Relaxed surfaces of BaNi2Zn9 (I41/amd)

Miller indices refer to the conventional cell with roughly a = 10.6 Å, c = 7.0 Å. A slab's termination, or an adsorbate's site, needn't be the most stable one. Unless it was free, the lattice is the bulk crystal's, which may come from another functional.

A (101) slab with H added as an adsorbate (Ba8HNi16Zn72), relaxed in RPBE with the first 49 atoms held:
97
Lattice="8.4091 0 0 -2.949 16.5576 0 0 0 27.5981" pbc="T T F"
Ni 5.792 5.716 7.138
Ba 2.92 8.138 7.136
Ba 1.347 16.462 7.18
Zn 5.179 3.375 7.261
Zn -0.416 6.7 7.284
Zn 3.773 11.64 7.277
Zn -1.859 14.957 7.271
Zn 0.998 0.901 8.155
Zn 2.696 2.868 8.166
Zn -0.317 9.238 8.166
Zn 1.312 11.252 8.155
Zn 5.602 10.224 8.545
Zn -0.08 13.455 8.539
Zn 6.962 1.797 8.567
Zn 1.363 5.187 8.586
Zn 4.375 15.651 8.645
Zn 4.031 5.298 8.716
Zn 5.892 7.55 8.698
Zn 2.667 13.646 8.661
Zn 7.172 4.497 8.798
Zn 5.625 12.933 8.971
Ni 4.829 2.82 9.666
Ni 0.672 2.928 9.674
Ni 0.082 7.183 9.674
Ni -0.743 11.225 9.668
Ni 3.481 11.267 9.684
Ni -1.553 15.303 9.681
Zn 2.79 1.111 10.389
Zn 4.153 8.868 10.424
Zn 1.444 9.441 10.361
Zn 0.904 15.093 10.446
Zn 5.557 0.522 10.471
Zn 2.484 6.822 10.452
Zn 0.015 0.615 10.714
Zn 2.841 3.982 10.724
Zn -1.419 8.922 10.716
Zn 1.396 12.284 10.713
Zn 7.029 2.873 11.136
Zn 0.389 4.977 11.146
Zn 5.611 11.168 11.181
Zn -1.072 13.235 11.176
Ba 5.606 5.886 11.711
Ba 4.079 14.179 11.755
Zn 4.552 2.541 12.173
Zn 0.322 7.475 12.162
Zn 3.11 10.817 12.165
Zn -1.209 15.756 12.179
Ni 2.771 8.276 12.541
Ni 4.163 0.003 12.557
Zn 6.599 0.821 12.947
Zn 2.376 5.744 12.932
Zn 5.194 9.087 12.922
Zn 0.869 14.019 12.934
Ba -0.102 10.653 13.349
Ba 1.322 2.389 13.389
Zn 6.56 3.31 13.947
Zn 5.051 11.6 13.928
Zn -1.638 13.664 13.914
Zn -0.079 5.404 13.975
Zn 4.12 4.323 14.348
Zn 6.911 7.656 14.391
Zn 2.58 12.539 14.384
Zn 5.379 15.887 14.364
Zn 1.375 7.763 14.634
Zn 4.444 1.453 14.653
Zn 4.145 7.188 14.715
Zn 3.07 9.75 14.658
Zn 2.509 15.386 14.742
Zn -0.177 15.955 14.682
Ni 6.839 1.084 15.437
Ni 6.29 5.337 15.437
Ni 2.133 5.484 15.448
Ni 5.538 9.532 15.42
Ni 0.485 13.545 15.409
Ni 4.71 13.6 15.44
Zn -1.649 11.892 16.134
Zn 1 0.733 16.32
Zn 2.888 3.023 16.296
Zn -0.216 3.763 16.318
Zn 5.578 3.102 16.491
Zn -0.03 6.485 16.536
Zn -0.404 9.193 16.467
Zn 1.301 11.199 16.456
Zn -1.639 14.596 16.547
Zn 4.046 11.378 16.577
Zn 4.246 5.428 16.919
Zn 2.642 13.585 16.938
Zn 4.26 15.603 16.911
Zn 5.935 7.376 16.962
Zn 7.377 1.619 17.821
Zn 1.733 4.872 17.836
Zn 5.814 9.875 17.837
Zn 0.192 13.24 17.833
Ba 2.618 8.366 17.924
Ba 3.912 0.239 18.038
Ni 1.247 2.476 17.978
H 1.988 1.806 19.15

A (101) slab with H added as an adsorbate (Ba8HNi16Zn72), relaxed in RPBE with the first 49 atoms held:
97
Lattice="8.4091 0 0 -2.949 16.5576 0 0 0 27.5981" pbc="T T F"
Ni 5.792 5.716 7.138
Ba 2.92 8.138 7.136
Ba 1.347 16.462 7.18
Zn 5.179 3.375 7.261
Zn -0.416 6.7 7.284
Zn 3.773 11.64 7.277
Zn -1.859 14.957 7.271
Zn 0.998 0.901 8.155
Zn 2.696 2.868 8.166
Zn -0.317 9.238 8.166
Zn 1.312 11.252 8.155
Zn 5.602 10.224 8.545
Zn -0.08 13.455 8.539
Zn 6.962 1.797 8.567
Zn 1.363 5.187 8.586
Zn 4.375 15.651 8.645
Zn 4.031 5.298 8.716
Zn 5.892 7.55 8.698
Zn 2.667 13.646 8.661
Zn 7.172 4.497 8.798
Zn 5.625 12.933 8.971
Ni 4.829 2.82 9.666
Ni 0.672 2.928 9.674
Ni 0.082 7.183 9.674
Ni -0.743 11.225 9.668
Ni 3.481 11.267 9.684
Ni -1.553 15.303 9.681
Zn 2.79 1.111 10.389
Zn 4.153 8.868 10.424
Zn 1.444 9.441 10.361
Zn 0.904 15.093 10.446
Zn 5.557 0.522 10.471
Zn 2.484 6.822 10.452
Zn 0.015 0.615 10.714
Zn 2.841 3.982 10.724
Zn -1.419 8.922 10.716
Zn 1.396 12.284 10.713
Zn 7.029 2.873 11.136
Zn 0.389 4.977 11.146
Zn 5.611 11.168 11.181
Zn -1.072 13.235 11.176
Ba 5.606 5.886 11.711
Ba 4.079 14.179 11.755
Zn 4.552 2.541 12.173
Zn 0.322 7.475 12.162
Zn 3.11 10.817 12.165
Zn -1.209 15.756 12.179
Ni 2.771 8.276 12.541
Ni 4.163 0.003 12.557
Zn 6.607 0.812 12.935
Zn 2.372 5.737 12.92
Zn 0.874 14.022 12.929
Zn 5.198 9.102 12.982
Ba -0.091 10.657 13.336
Ba 1.319 2.388 13.396
Zn 6.548 3.307 13.94
Zn 5.072 11.606 13.909
Zn -1.631 13.667 13.921
Zn -0.099 5.409 13.955
Zn 4.082 4.283 14.361
Zn 6.934 7.686 14.382
Zn 2.579 12.543 14.372
Zn 5.401 15.916 14.384
Zn 1.368 7.762 14.648
Zn 4.442 1.455 14.65
Zn 4.118 7.132 14.677
Zn 3.087 9.723 14.652
Zn 2.534 15.394 14.731
Zn -0.173 15.959 14.681
Ni 6.846 1.096 15.419
Ni 2.087 5.449 15.424
Ni 6.248 5.355 15.395
Ni 0.49 13.554 15.404
Ni 4.713 13.62 15.422
Ni 5.57 9.591 15.525
Zn -1.668 11.879 16.152
Zn -0.248 3.809 16.301
Zn 1.047 0.719 16.412
Zn 2.907 2.987 16.387
Zn 1.295 11.179 16.441
Zn 5.572 3.096 16.5
Zn -0.036 6.508 16.538
Zn -0.464 9.221 16.544
Zn 4.039 11.401 16.484
Zn -1.626 14.593 16.561
Zn 4.221 5.41 16.914
Zn 5.902 7.372 16.861
Zn 2.649 13.603 16.924
Zn 4.295 15.605 16.931
Zn 7.356 1.592 17.802
Zn 1.74 4.923 17.833
Zn 0.202 13.188 17.818
Ni 1.139 2.577 17.949
Zn 5.633 9.777 17.935
Ba 4.011 0.141 17.974
Ba 2.639 8.401 17.999
H 4.903 9.678 19.366

A (110) slab with O added as an adsorbate (Ba8Ni16OZn72), relaxed in RPBE with the first 50 atoms held:
97
Lattice="7.0425 0 0 0 15.2726 0 0 0 31.0726" pbc="T T F"
Ba 0.88 13.364 6.6
Zn 4.402 13.364 7.052
Zn 5.58 0.615 7.33
Zn 3.223 10.84 7.33
Zn 6.604 3.063 7.539
Zn 2.199 8.392 7.539
Zn 1.42 1.257 7.898
Zn 0.341 10.198 7.898
Zn 3.783 2.469 7.989
Zn 5.02 8.986 7.989
Ni 5.336 11.49 8.521
Ni 3.468 15.237 8.521
Ni 1.686 3.63 8.804
Ni 0.075 7.824 8.804
Zn 6.707 5.213 8.995
Zn 2.096 6.241 8.995
Zn 3.09 12.705 9.255
Zn 5.713 14.022 9.255
Zn 3.889 4.467 9.73
Zn 4.914 6.988 9.73
Zn 0.4 12.048 9.832
Zn 1.361 14.679 9.832
Ba 6.134 1.934 10.547
Ba 2.669 9.52 10.547
Zn 2.57 1.909 10.584
Zn 6.233 9.545 10.584
Zn 4.934 12.046 11.059
Zn 3.87 14.681 11.059
Zn 1.361 4.456 11.161
Zn 0.4 6.998 11.161
Zn 5.629 5.129 11.759
Zn 3.174 6.325 11.759
Zn 2.12 12.742 11.792
Zn 6.683 13.985 11.792
Ni 3.528 3.801 12.34
Ni 5.275 7.653 12.34
Ni 1.76 0.009 12.352
Ni 0.001 11.445 12.352
Zn 3.88 1.28 12.993
Zn 1.39 2.538 13.03
Zn 0.371 8.916 13.03
Zn 4.923 10.174 12.993
Zn 6.696 0.58 13.688
Zn 5.64 3.249 13.679
Zn 3.163 8.205 13.679
Zn 2.107 10.875 13.688
Ba 4.402 13.364 14.249
Ba 0.88 5.727 14.324
Zn 4.402 5.727 14.292
Zn 0.88 13.364 14.281
Zn 2.128 0.566 14.901
Zn 3.176 3.242 14.89
Zn 5.632 8.219 14.888
Zn 6.678 10.88 14.903
Zn 4.914 1.287 15.534
Zn 0.366 2.535 15.574
Zn 1.407 8.922 15.579
Zn 3.894 10.178 15.551
Ni 0.008 0.009 16.227
Ni 5.295 3.82 16.22
Ni 3.534 7.653 16.21
Ni 1.752 11.44 16.214
Zn 3.183 5.117 16.773
Zn 5.647 6.369 16.808
Zn 6.698 12.751 16.819
Zn 2.115 13.956 16.81
Zn 3.895 12.065 17.426
Zn 4.865 14.639 17.372
Zn 0.358 4.414 17.505
Zn 1.426 7.053 17.506
Ba 2.624 1.885 18.021
Zn 6.105 1.915 17.974
Zn 2.688 9.524 18.022
Ba 6.183 9.566 18.051
Zn 4.888 4.449 18.762
Zn 3.894 7.075 18.767
Zn 1.405 12.073 18.832
Zn 0.395 14.615 18.839
Zn 2.238 5.072 19.288
Zn 6.648 6.387 19.321
Zn 5.569 12.886 19.441
Zn 3.155 13.863 19.593
Ni 5.213 0.182 19.733
Ni 3.611 11.207 19.808
Ni 7.016 3.858 20.03
Ni 1.786 7.643 20.051
Zn 0.261 1.34 20.57
Zn 4.961 2.569 20.626
Zn 1.462 10.136 20.61
Zn 3.112 0.754 21.022
Zn 3.81 8.946 20.966
Zn 5.818 10.861 20.999
Zn 2.076 3.176 21.194
Zn 6.884 8.232 21.422
Zn 0.995 5.685 21.477
Ba 4.477 5.778 22.174
O 5.113 8.078 22.187

A (110) slab with O added as an adsorbate (Ba8Ni16OZn72), relaxed in RPBE with the first 50 atoms held:
97
Lattice="7.0425 0 0 0 15.2726 0 0 0 31.0726" pbc="T T F"
Ba 0.88 13.364 6.6
Zn 4.402 13.364 7.052
Zn 5.58 0.615 7.33
Zn 3.223 10.84 7.33
Zn 6.604 3.063 7.539
Zn 2.199 8.392 7.539
Zn 1.42 1.257 7.898
Zn 0.341 10.198 7.898
Zn 3.783 2.469 7.989
Zn 5.02 8.986 7.989
Ni 5.336 11.49 8.521
Ni 3.468 15.237 8.521
Ni 1.686 3.63 8.804
Ni 0.075 7.824 8.804
Zn 6.707 5.213 8.995
Zn 2.096 6.241 8.995
Zn 3.09 12.705 9.255
Zn 5.713 14.022 9.255
Zn 3.889 4.467 9.73
Zn 4.914 6.988 9.73
Zn 0.4 12.048 9.832
Zn 1.361 14.679 9.832
Ba 6.134 1.934 10.547
Ba 2.669 9.52 10.547
Zn 2.57 1.909 10.584
Zn 6.233 9.545 10.584
Zn 4.934 12.046 11.059
Zn 3.87 14.681 11.059
Zn 1.361 4.456 11.161
Zn 0.4 6.998 11.161
Zn 5.629 5.129 11.759
Zn 3.174 6.325 11.759
Zn 2.12 12.742 11.792
Zn 6.683 13.985 11.792
Ni 3.528 3.801 12.34
Ni 5.275 7.653 12.34
Ni 1.76 0.009 12.352
Ni 0.001 11.445 12.352
Zn 3.88 1.28 12.993
Zn 1.39 2.538 13.03
Zn 0.371 8.916 13.03
Zn 4.923 10.174 12.993
Zn 6.696 0.58 13.688
Zn 5.64 3.249 13.679
Zn 3.163 8.205 13.679
Zn 2.107 10.875 13.688
Ba 4.402 13.364 14.249
Ba 0.88 5.727 14.324
Zn 4.402 5.727 14.292
Zn 0.88 13.364 14.281
Zn 2.127 0.57 14.901
Zn 3.169 3.235 14.89
Zn 5.629 8.218 14.891
Zn 6.681 10.884 14.9
Zn 4.908 1.276 15.545
Zn 3.896 10.177 15.542
Zn 0.358 2.524 15.568
Zn 1.405 8.921 15.579
Ni 0.015 0.012 16.234
Ni 5.272 3.803 16.222
Ni 3.53 7.651 16.233
Ni 1.76 11.443 16.225
Zn 3.172 5.121 16.766
Zn 5.646 6.348 16.802
Zn 6.704 12.769 16.82
Zn 2.127 13.974 16.813
Zn 3.935 12.095 17.404
Zn 4.891 14.64 17.415
Zn 0.343 4.413 17.454
Zn 1.399 7.052 17.503
Zn 6.12 1.898 17.981
Zn 2.707 9.525 17.998
Ba 6.182 9.566 18.028
Ba 2.609 1.899 18.064
Zn 4.859 4.432 18.766
Zn 3.93 7.014 18.779
Zn 1.417 12.087 18.818
Zn 0.419 14.604 18.86
Zn 2.157 5.065 19.278
Zn 6.636 6.337 19.388
Zn 5.636 12.835 19.582
Zn 3.202 13.879 19.573
Ni 5.258 0.153 19.773
Ni 3.611 11.262 19.76
Ni 7.026 3.793 19.92
Ni 1.8 7.624 20.005
Zn 0.301 1.317 20.6
Zn 5.004 2.53 20.602
Zn 1.511 10.117 20.579
Zn 3.856 8.869 20.688
Zn 3.138 0.754 21.032
Zn 5.713 10.679 21.047
Zn 6.761 8.259 21.228
Zn 2.009 3.14 21.368
Zn 0.919 5.787 21.586
Ba 4.337 5.681 22.181
O 2.194 4.681 22.57

A (110) slab with O2H added as an adsorbate (Ba8HNi16O2Zn72), relaxed in RPBE with the first 50 atoms held:
99
Lattice="7.0425 0 0 0 15.2726 0 0 0 31.0726" pbc="T T F"
Ba 0.88 13.364 6.6
Zn 4.402 13.364 7.052
Zn 5.58 0.615 7.33
Zn 3.223 10.84 7.33
Zn 6.604 3.063 7.539
Zn 2.199 8.392 7.539
Zn 1.42 1.257 7.898
Zn 0.341 10.198 7.898
Zn 3.783 2.469 7.989
Zn 5.02 8.986 7.989
Ni 5.336 11.49 8.521
Ni 3.468 15.237 8.521
Ni 1.686 3.63 8.804
Ni 0.075 7.824 8.804
Zn 6.707 5.213 8.995
Zn 2.096 6.241 8.995
Zn 3.09 12.705 9.255
Zn 5.713 14.022 9.255
Zn 3.889 4.467 9.73
Zn 4.914 6.988 9.73
Zn 0.4 12.048 9.832
Zn 1.361 14.679 9.832
Ba 6.134 1.934 10.547
Ba 2.669 9.52 10.547
Zn 2.57 1.909 10.584
Zn 6.233 9.545 10.584
Zn 4.934 12.046 11.059
Zn 3.87 14.681 11.059
Zn 1.361 4.456 11.161
Zn 0.4 6.998 11.161
Zn 5.629 5.129 11.759
Zn 3.174 6.325 11.759
Zn 2.12 12.742 11.792
Zn 6.683 13.985 11.792
Ni 3.528 3.801 12.34
Ni 5.275 7.653 12.34
Ni 1.76 0.009 12.352
Ni 0.001 11.445 12.352
Zn 3.88 1.28 12.993
Zn 1.39 2.538 13.03
Zn 0.371 8.916 13.03
Zn 4.923 10.174 12.993
Zn 6.696 0.58 13.688
Zn 5.64 3.249 13.679
Zn 3.163 8.205 13.679
Zn 2.107 10.875 13.688
Ba 4.402 13.364 14.249
Ba 0.88 5.727 14.324
Zn 4.402 5.727 14.292
Zn 0.88 13.364 14.281
Zn 2.122 0.576 14.893
Zn 3.173 3.247 14.889
Zn 5.628 8.213 14.889
Zn 6.681 10.882 14.893
Zn 4.915 1.291 15.537
Zn 3.887 10.17 15.54
Zn 0.36 2.546 15.585
Zn 1.402 8.914 15.58
Ni 0.008 0.027 16.231
Ni 5.278 3.82 16.217
Ni 3.529 7.643 16.229
Ni 1.753 11.433 16.232
Zn 3.164 5.108 16.811
Zn 5.648 6.35 16.807
Zn 6.693 12.768 16.801
Zn 2.11 13.967 16.803
Zn 3.92 12.094 17.394
Zn 4.88 14.64 17.391
Zn 0.35 4.411 17.537
Zn 1.398 7.038 17.511
Ba 2.63 1.883 18.019
Zn 6.106 1.932 17.997
Zn 2.681 9.528 18.004
Ba 6.169 9.579 18.013
Zn 4.913 4.434 18.767
Zn 3.92 7.025 18.78
Zn 1.377 12.11 18.825
Zn 0.381 14.631 18.825
Zn 2.189 5.091 19.356
Zn 6.623 6.389 19.392
Zn 5.618 12.858 19.556
Zn 3.183 13.875 19.557
Ni 5.219 0.177 19.745
Ni 3.583 11.287 19.752
Ni 1.783 7.667 20
Ni 7.033 3.89 20.1
Zn 0.247 1.348 20.573
Zn 1.495 10.146 20.589
Zn 4.968 2.577 20.669
Zn 3.85 8.901 20.673
Zn 3.134 0.727 21.027
Zn 5.692 10.728 21.022
Zn 2.093 3.123 21.161
Zn 6.718 8.321 21.19
Zn 0.914 5.765 21.574
Ba 4.371 5.731 22.241
H 2.118 7.713 23.082
O 2.018 5.756 23.292
O 2.546 7.103 23.732
